Relaxed surfaces of Bi12ZnO20 (I23)

Miller indices refer to the conventional cell with roughly a = 10.1 Å. A slab's termination, or an adsorbate's site, needn't be the most stable one. Unless it was free, the lattice is the bulk crystal's, which may come from another functional.

A (211) slab (36 Bi, 60 O and 3 Zn atoms, net moment 2 μB), relaxed in r2SCAN with the first 36 atoms held:
99
Lattice="8.7371 0 0 0 14.2677 0 0 0 26.6622" pbc="T T F"
O 5.054 7.961 11.195
O 1.824 2.667 11.349
O 1.824 11.601 11.349
Bi 7.875 9.33 11.521
O 7.648 7.134 11.85
Bi 0.784 5.946 12.103
Bi 3.696 3.48 12.251
O 8.146 4.413 12.288
O 7.966 11.754 12.393
O 3.673 9.86 12.53
Bi 0.11 2.292 12.729
O 0.76 9.027 12.766
O 0.921 0 12.889
Zn 2.912 0 12.889
O 6.179 0 12.889
O 5.234 5.447 12.892
Bi 5.793 12.071 12.992
O 6.585 9.648 13.369
Bi 2.05 10.787 13.415
O 6.426 2.721 13.504
O 2.321 4.407 13.486
Bi 4.962 8.418 13.73
O 3.576 1.626 13.827
O 3.576 12.641 13.827
Bi 6.609 4.841 14.312
O 0.602 6.306 14.343
Bi 5.793 1.188 14.739
O 6.426 12.374 14.937
Bi 0.11 13.259 14.953
Bi 3.022 5.85 15.102
O 6.489 7.134 15.13
Bi 8.706 8.142 15.053
O 2.141 8.82 15.078
O 7.966 0.827 15.314
O 4.736 4.467 15.467
O 4.736 9.801 15.467
O 5.852 5.705 6.265
O 7.925 9.79 7.035
O 5.624 4.927 7.159
Bi 4.906 1.489 7.401
Bi 6.046 9.116 7.577
O 4.832 13.868 8.166
O 6.733 1.808 8.293
Bi 0.95 10.404 8.269
Bi 6.743 12.659 8.266
O 0.93 2.794 8.526
O 5.555 10.979 8.532
O 2.092 12.317 8.528
O 3.265 7.105 8.745
Bi 2.628 5.129 8.805
O 6.718 7.586 8.838
O 3.802 2.3 8.991
Zn 8.525 7.196 9.057
Bi 7.876 3.298 9.342
O 3.142 9.874 9.264
O 8.289 11.427 9.427
O 0.646 5.594 9.508
O 0.713 8.762 9.601
Bi 2.055 1.311 9.674
Bi 3.582 11.864 9.922
O 6.509 13.255 10.285
Bi 2.932 8.239 10.542
O 3.444 5.112 10.725
Bi 5.659 0.806 10.916
O 8.028 1.768 10.86
Bi 5.905 6.153 10.875
Bi 0.187 12.965 11.037
O 3.607 0.07 11.086
Bi 2.147 2.194 15.516
O 1.862 0.093 15.808
Bi 3.698 13.124 15.998
Bi 6.562 10.553 16.451
O 2.206 11.734 16.54
O 6.657 2.658 16.756
O 2.274 4.963 16.855
Bi 3.111 9.268 16.898
O 3.585 1.862 17
Zn 5.879 7.147 16.979
O 0.097 7.154 17.037
O 3.871 7.169 17.006
O 8.292 12.953 17.183
Bi 8.65 4.962 17.268
Bi 5.122 3.815 17.5
O 0.907 2.36 17.602
O 5.195 11.714 17.646
Bi 7.941 0.903 17.66
O 6.499 5.455 17.804
O 6.46 8.78 17.835
O 0.191 10.15 17.905
Bi 1.095 12.073 18.344
O 3.329 13.665 18.644
O 6.112 0.398 18.714
Bi 2.71 6.18 18.765
Bi 8.447 8.314 18.803
Bi 2.434 1.42 18.884
O 1.975 8.094 18.859
O 0.735 0.175 19.115
O 0.72 5.427 19.112
Bi 5.171 12.95 19.312

A (211) slab (36 Bi, 60 O and 3 Zn atoms, net moment 1.2 μB), relaxed in r2SCAN with the first 37 atoms held:
99
Lattice="8.7371 0 0 0 14.2677 0 0 0 27.4105" pbc="T T F"
O 0.602 6.306 11.349
Bi 5.793 1.188 11.744
O 6.426 12.374 11.943
Bi 0.11 13.259 11.959
Bi 3.022 5.85 12.107
O 6.489 7.134 12.135
Bi 8.706 8.142 12.059
O 2.141 8.82 12.084
O 7.966 0.827 12.319
O 4.736 4.467 12.473
O 4.736 9.801 12.473
Bi 2.05 2.196 12.645
O 1.824 0 12.974
Bi 3.696 13.08 13.227
Bi 6.609 10.614 13.375
O 2.321 11.547 13.413
O 2.141 4.62 13.517
O 6.585 2.726 13.655
O 3.673 1.894 13.89
Bi 3.022 9.426 13.854
O 0.354 7.134 14.013
O 3.833 7.134 14.013
Zn 5.825 7.134 14.013
O 8.146 12.581 14.016
Bi 8.706 4.938 14.117
O 0.76 2.514 14.494
Bi 4.962 3.653 14.54
O 0.602 9.855 14.629
O 5.234 11.541 14.61
Bi 7.875 1.284 14.854
O 6.489 5.508 14.952
O 6.489 8.76 14.952
Bi 0.784 11.975 15.436
O 3.514 13.44 15.467
Bi 8.706 8.322 15.863
O 0.602 5.24 16.062
Bi 3.022 6.126 16.078
O 6.864 13.483 7.169
O 8.247 7.016 7.626
O 7.403 2.236 7.753
Bi 0.364 13.015 7.84
O 4.044 0.917 8.045
Bi 6.435 5.81 7.988
Bi 6.038 0.759 8.073
O 1.667 3.078 8.221
Bi 7.695 9.051 8.397
O 2.34 12.425 8.594
O 5.982 7.799 8.669
O 0.807 0.327 9.187
Bi 3.533 3.218 9.249
O 7.988 4.916 9.238
Bi 0.943 6.243 9.174
O 8.209 11.831 9.311
Bi 0.088 2.435 9.375
Zn 2.907 14.179 9.52
O 4.119 10.123 9.566
O 0.398 8.355 9.741
O 5.309 5.435 9.812
Bi 6.057 11.877 9.92
O 6.345 0.016 9.957
Bi 2.402 11.055 10.241
O 6.713 9.714 10.373
O 6.169 2.749 10.462
O 3.315 1.552 10.605
O 2.38 4.353 10.62
Bi 5.005 8.445 10.677
O 3.489 12.768 10.91
Bi 6.575 4.769 11.322
O 0.777 0.036 16.059
Bi 2.865 1.053 16.116
Bi 5.828 13.094 16.143
O 5.138 1.573 16.248
O 7.7 2.644 16.641
O 2.136 8 16.615
Bi 5.067 9.352 16.633
O 7.56 11.543 16.561
Bi 6.643 5.951 17.148
O 4.674 7.24 17.117
O 5.118 4.515 17.489
Bi 0.629 3.715 17.675
O 4.962 11.924 17.691
Zn 0.198 14.159 17.942
O 6.99 14.23 17.876
Bi 6.187 1.939 17.997
O 6.537 9.23 18.049
O 0.449 9.475 18.118
O 3.327 0.09 18.172
O 1.094 12.328 18.158
O 2.409 5.527 18.257
O 7.808 4.674 18.574
O 3.316 10.093 18.574
Bi 7.706 10.916 18.552
Bi 3.109 12.226 18.61
Bi 2.105 8.423 18.71
O 0.804 1.281 19.126
O 3.478 2.79 19.109
Bi 4.026 4.74 19.275
Bi 2.618 0.977 20.022
O 3.048 12.913 20.467

A (301) slab (48 Bi, 80 O and 4 Zn atoms), relaxed in r2SCAN with the first 48 atoms held:
132
Lattice="10.0888 0 0 5.0444 15.9517 0 0 0 27.1379" pbc="T T F"
Bi 4.976 0.528 11.242
O 6.194 14.216 11.247
O 8.746 10.314 11.312
O 9.942 3.67 11.592
Bi 10.157 5.726 11.6
O 7.557 7.412 11.606
O 2.531 7.69 11.699
Zn 5.044 12.761 11.974
O 7.576 1.881 12.249
O 2.513 2.159 12.341
Bi 5.112 3.845 12.347
O 4.898 5.902 12.356
O 8.746 15.209 12.635
Bi 10.021 9.043 12.706
O 6.194 11.307 12.701
O 1.886 5.188 12.779
O 11.431 15.117 12.913
Bi 13.385 15.794 12.913
Bi 6.792 15.751 13.042
O 5.191 8.449 13.205
O 13.247 10.376 13.167
O 13.983 13.489 13.428
Bi 3.174 6.869 13.484
Bi 6.915 6.998 13.527
Bi 11.959 12.144 13.611
O 8.939 5.653 13.71
Bi 8.218 12.273 13.654
O 10.235 10.693 13.933
O 8.203 8.766 13.971
Bi 1.748 3.391 14.096
Bi 8.341 3.348 14.225
O 6.387 4.026 14.225
O 11.239 7.835 14.437
Bi 4.976 10.099 14.432
O 6.93 13.954 14.359
O 3.702 3.933 14.503
O 2.513 1.032 14.796
O 9.942 13.241 14.782
Bi 10.157 15.297 14.791
O 7.576 1.31 14.889
Zn 10.089 6.381 15.164
O 7.576 11.452 15.439
O 12.602 11.73 15.532
Bi 5.112 13.416 15.538
O 4.898 15.473 15.546
O 3.702 8.829 15.826
Bi 4.976 2.662 15.896
O 11.239 4.926 15.891
Bi 5.86 8.235 7.305
Bi 12.391 8.222 7.286
O 4.343 2.257 7.354
O 5.862 10.24 7.456
O 2.621 5.98 7.694
Bi 2.73 1.123 7.751
Bi 10.59 5.378 7.917
O 10.535 7.475 7.995
Bi 6.568 0.181 8.064
O 6.689 13.8 8.295
O 8.456 0.987 8.405
O 1.449 2.668 8.428
Bi 5.219 12.095 8.373
O 12.771 14.232 8.41
O 4.15 8.025 8.464
Zn 5.025 3.26 8.816
O 5.536 5.235 8.837
O 12.168 9.704 8.763
O 6.995 7.942 9.03
O 10.326 12.308 9.069
Bi 10.123 10.29 9.332
O 8.824 5.425 9.397
Bi 14.782 15.512 9.388
O 6.129 1.815 9.554
Bi 3.461 5.963 9.707
O 6.859 11.609 9.737
O 10.507 15.084 9.761
O 3.024 0.894 9.861
O 11.444 5.034 9.859
Bi 7.039 6.112 10.004
Bi 7.834 13.536 9.988
Bi 11.962 13.356 10.136
O 3.651 3.758 10.212
O 4.084 12.062 10.305
Bi 8.231 2.603 10.38
Bi 1.724 2.707 10.505
O 10.246 1.267 10.677
O 13.288 15.253 10.831
Bi 3.196 9.688 10.985
Bi 6.725 9.92 11.094
O 11.326 10.416 11.151
O 6.969 4.455 11.268
O 12.014 14.687 15.87
O 6.282 8.726 15.987
Bi 11.769 9.222 16.044
Bi 8.241 9.454 16.153
O 8.244 3.889 16.307
O 10.246 1.923 16.46
Bi 1.724 0.483 16.633
Bi 8.231 0.588 16.758
O 9.128 7.08 16.833
O 8.696 15.384 16.926
Bi 6.917 5.786 17.002
Bi 2.789 5.606 17.15
Bi 12.083 13.03 17.134
O 3.024 2.296 17.277
O 6.4 14.108 17.279
O 5.462 4.058 17.377
O 11.903 7.533 17.401
Bi 8.506 13.179 17.431
O 6.129 1.375 17.584
O 13.869 13.717 17.741
Bi 9.738 3.63 17.75
Bi 5.079 8.852 17.806
O 5.282 6.834 18.069
O 12.04 11.2 18.108
O 10.58 13.907 18.301
Zn 10.07 15.882 18.321
O 7.124 9.438 18.375
O 1.449 0.523 18.71
O 8.456 2.203 18.732
O 7.726 4.91 18.728
O 9.194 11.117 18.673
O 11.733 5.342 18.843
Bi 10.263 7.047 18.764
Bi 6.568 3.009 19.074
O 5.491 11.667 19.143
Bi 5.545 13.764 19.22
Bi 2.73 2.068 19.387
O 7.665 13.162 19.444
O 10.907 8.902 19.682
O 4.343 0.933 19.784
Bi 10.905 10.907 19.833
Bi 7.347 10.92 19.852

A (110) slab (24 Bi, 40 O and 2 Zn atoms), relaxed in r2SCAN with the first 28 atoms held:
66
Lattice="8.7371 0 0 -2.9124 8.2374 0 0 0 28.9008" pbc="T T F"
O 6.426 1.454 11.711
Bi 0.11 6.184 11.892
Bi 3.696 7.452 12.071
Bi 0.11 2.213 12.168
O 3.576 5.058 12.51
O 2.321 0.003 12.57
O 6.426 6.167 12.777
Bi 5.793 4.223 13.08
Bi 3.696 1.423 13.176
O -0.771 3.623 13.397
O 8.146 0.597 13.61
O 1.824 2.579 13.551
O 2.321 7.637 13.605
Bi 2.05 4.645 14.364
Bi -2.128 7.6 14.537
O 3.514 0.616 15.296
O 3.673 3.761 15.291
O 4.736 6.698 15.35
O 6.585 4.6 15.503
Bi 3.022 8.078 15.725
Bi -0.862 2.751 15.821
O 0.76 3.996 16.124
O 2.141 6.308 16.331
O 0.664 0.939 16.391
Bi 4.962 4.96 16.733
Bi 2.881 1.85 16.829
Bi -0.031 6.284 17.009
O 5.054 2.425 17.19
Bi 8.145 0.824 7.564
O 1.381 1.967 7.868
O 6.881 4.437 8.058
O -2.425 7.483 8.327
O 3.834 0.383 8.392
Bi 0.343 3.874 8.54
O 6.549 0.079 8.846
Bi 2.122 6.93 8.758
O -0.754 2.187 9.227
Bi 6.075 5.673 9.396
O 4.019 5.48 9.514
Bi 2.224 0.834 9.564
Bi 5.721 2.156 9.85
O -0.801 6.451 10.032
O 1.096 4.204 10.506
O 3.509 2.305 10.721
O 1.785 7.244 10.825
O 6.25 4.143 10.867
Zn 3.068 4.208 10.855
Zn 0.032 0.177 18.045
O -1.089 3.154 18.034
O 0.41 8.216 18.076
O 3.916 8.195 18.18
O -2.226 6.554 18.395
O 0.524 5.514 18.869
Bi 5.951 1.993 19.05
Bi 2.957 6.494 19.337
O 0.914 1.497 19.387
Bi 0.411 3.5 19.505
O 5.226 4.137 19.674
Bi 2.914 0.191 20.142
O 3.716 2.082 20.055
Bi 6.451 5.733 20.361
O 1.995 7.861 20.508
O 2.039 4.326 20.573
O -1.023 3.847 20.843
O 4.307 6.076 21.033
Bi 3.887 3.836 21.336

A (100) slab (36 Bi, 60 O and 3 Zn atoms), relaxed in r2SCAN with the first 43 atoms held:
99
Lattice="10.0888 0 0 0 10.0888 0 0 0 29.4003" pbc="T T F"
O 8.939 1.15 12.082
O 1.15 8.939 12.082
O 2.513 4.898 12.274
O 7.576 5.191 12.274
Bi 3.174 0.068 12.68
Bi 6.915 10.021 12.68
O 1.886 1.886 12.818
Bi 5.112 3.296 12.802
Bi 4.976 6.792 12.802
O 8.203 8.203 12.818
O 4.898 1.343 13.445
O 5.191 8.746 13.445
O 9.942 3.702 13.463
O 0.147 6.387 13.463
Bi 0.068 1.748 14.105
O 6.93 3.158 14.09
O 3.158 6.93 14.09
Bi 10.021 8.341 14.105
Bi 8.218 4.976 14.228
Bi 1.871 5.112 14.228
O 7.557 0.147 14.633
O 2.531 9.942 14.633
O 3.894 3.894 14.826
O 6.194 6.194 14.826
O 1.343 2.513 15.829
O 8.746 7.576 15.829
Bi 6.792 1.871 15.908
Bi 3.296 8.218 15.908
Bi 3.296 1.871 16.044
Zn 5.044 5.044 15.976
Bi 6.792 8.218 16.044
O 8.746 2.513 16.123
O 1.343 7.576 16.123
O 6.194 3.894 17.126
O 3.894 6.194 17.126
O 2.531 0.147 17.319
O 7.557 9.942 17.319
Bi 1.871 4.976 17.724
Bi 8.218 5.112 17.724
Bi 10.021 1.748 17.847
Bi 0.068 8.341 17.847
O 3.158 3.158 17.862
O 6.93 6.93 17.862
O 8.647 0.044 7.215
O 1.442 10.044 7.215
Bi 1.972 4.777 7.59
Bi 8.117 5.311 7.59
Bi 0.007 1.664 7.885
O 0.087 3.841 7.879
O 10.002 6.248 7.879
Bi 10.082 8.424 7.885
O 2.913 2.912 7.959
O 7.176 7.177 7.959
O 5.305 1.314 8.289
O 4.783 8.775 8.289
Bi 7.047 0.067 8.747
Bi 3.041 10.021 8.747
O 8.23 1.925 9.014
O 1.859 8.164 9.014
Bi 4.784 3.137 9.077
Bi 5.305 6.952 9.077
O 7.659 4.928 9.552
O 2.43 5.161 9.552
O 0.921 1.196 9.715
O 9.168 8.893 9.715
O 3.67 2.473 10.766
O 6.419 7.616 10.766
Bi 8.295 3.132 10.879
Bi 1.794 6.956 10.879
Zn 0 0 11.013
O 6.337 2.533 11.03
O 3.752 7.556 11.03
Bi 1.73 3.234 11.054
Bi 8.359 6.855 11.054
O 5.151 1.23 18.535
O 4.937 8.859 18.535
O 0.388 3.541 18.825
O 9.701 6.548 18.825
Bi 4.929 3.269 19.036
Bi 5.16 6.82 19.036
O 8.093 1.885 19.086
O 1.995 8.203 19.086
Bi 3.231 0.164 19.275
Bi 6.857 9.924 19.275
O 2.467 5.02 19.741
O 7.622 5.069 19.741
O 1.27 0.986 19.797
O 8.819 9.103 19.797
O 3.512 2.115 20.368
O 6.577 7.974 20.368
Bi 1.6 3.046 20.673
Bi 8.489 7.043 20.673
Zn 0 0 21.044
O 6.634 0.787 21.07
Bi 7.833 2.546 21.068
Bi 2.255 7.543 21.068
O 3.455 9.302 21.07
O 9.619 1.747 21.68
O 0.47 8.341 21.68
